Relaxed structures from a DFT study of the etch step (*Si)(*SiH)2SiF + HF(g) + NH3(g) → (*Si)(*SiH)SiF2 + *SiH2 + NH3(g) (HF breaking the Si-Si chain bond, with NH3 as the proton's relay) on Si(110), with one H on each top Si atom

They can include metastable forms, forms that only their symmetry keeps from distorting, and reference structures, such as a clean host or a free molecule. Many lattices were held, and may come from another functional. Learned potentials proposed many of the starting structures, and made any amorphous part.

A slab (2 F, 24 H and 60 Si atoms), relaxed in r2SCAN+rVV10 with the first 24 atoms held:
86
Lattice="11.531 0 0 0 10.8715 0 0 0 27.5" pbc="T T F"
H 0 0.874 6
H 3.844 0.874 6
H 7.687 0.874 6
H 1.922 3.203 6
H 5.766 3.203 6
H 9.609 3.203 6
H 0 6.31 6
H 3.844 6.31 6
H 7.687 6.31 6
H 1.922 8.639 6
H 5.766 8.639 6
H 9.609 8.639 6
Si 0 0 7.214
Si 3.844 0 7.214
Si 7.687 0 7.214
Si 1.922 4.077 7.214
Si 5.766 4.077 7.214
Si 9.609 4.077 7.214
Si 0 5.436 7.214
Si 3.844 5.436 7.214
Si 7.687 5.436 7.214
Si 1.922 9.513 7.214
Si 5.766 9.513 7.214
Si 9.609 9.513 7.214
Si 3.847 1.364 9.123
Si 7.687 1.36 9.13
Si 11.521 1.371 9.117
Si 1.923 2.713 9.125
Si 5.765 2.722 9.138
Si 9.602 2.724 9.124
Si 0.005 6.79 9.121
Si 3.848 6.79 9.134
Si 7.686 6.796 9.13
Si 9.616 8.146 9.119
Si 1.922 8.154 9.126
Si 5.765 8.153 9.123
Si 3.843 0.008 11.038
Si 11.516 0.034 11.041
Si 1.929 4.064 11.045
Si 9.604 4.075 11.046
Si 0.009 5.418 11.029
Si 7.684 5.429 11.047
Si 5.767 9.522 11.031
Si 9.618 9.5 11.032
Si 1.901 9.557 11.011
Si 7.704 10.854 11.037
Si 5.772 4.07 11.076
Si 3.839 5.426 11.056
Si 0.015 6.792 12.922
Si 3.792 6.862 12.91
Si 9.607 8.099 12.921
Si 1.883 8.222 12.921
Si 5.74 8.158 12.935
Si 3.85 1.342 12.976
Si 7.732 1.286 12.987
Si 0.008 1.406 12.962
Si 5.804 2.641 12.96
Si 1.959 2.745 12.993
Si 9.6 2.731 12.975
Si 7.645 6.78 12.965
Si 11.495 0.018 14.838
Si 0.011 5.446 14.835
Si 9.655 9.435 14.821
Si 1.953 4.137 14.896
Si 9.623 4.131 14.866
Si 7.671 5.456 14.914
Si 5.75 9.476 14.865
Si 1.888 9.576 14.851
Si 7.726 10.727 14.879
Si 3.85 10.852 14.885
Si 3.48 5.916 15.018
Si 6.201 3.621 15.055
H 4.787 5.802 15.707
H 2.749 6.943 15.805
F 7.129 2.637 15.923
F 4.876 3.525 15.957
H 0.001 6.332 16.039
H 9.713 8.572 16.04
H 3.865 0.857 16.092
H 11.445 0.858 16.073
H 1.95 3.297 16.128
H 9.685 3.281 16.089
H 7.663 6.315 16.134
H 5.723 8.573 16.056
H 1.809 8.751 16.088
H 7.819 0.554 16.182
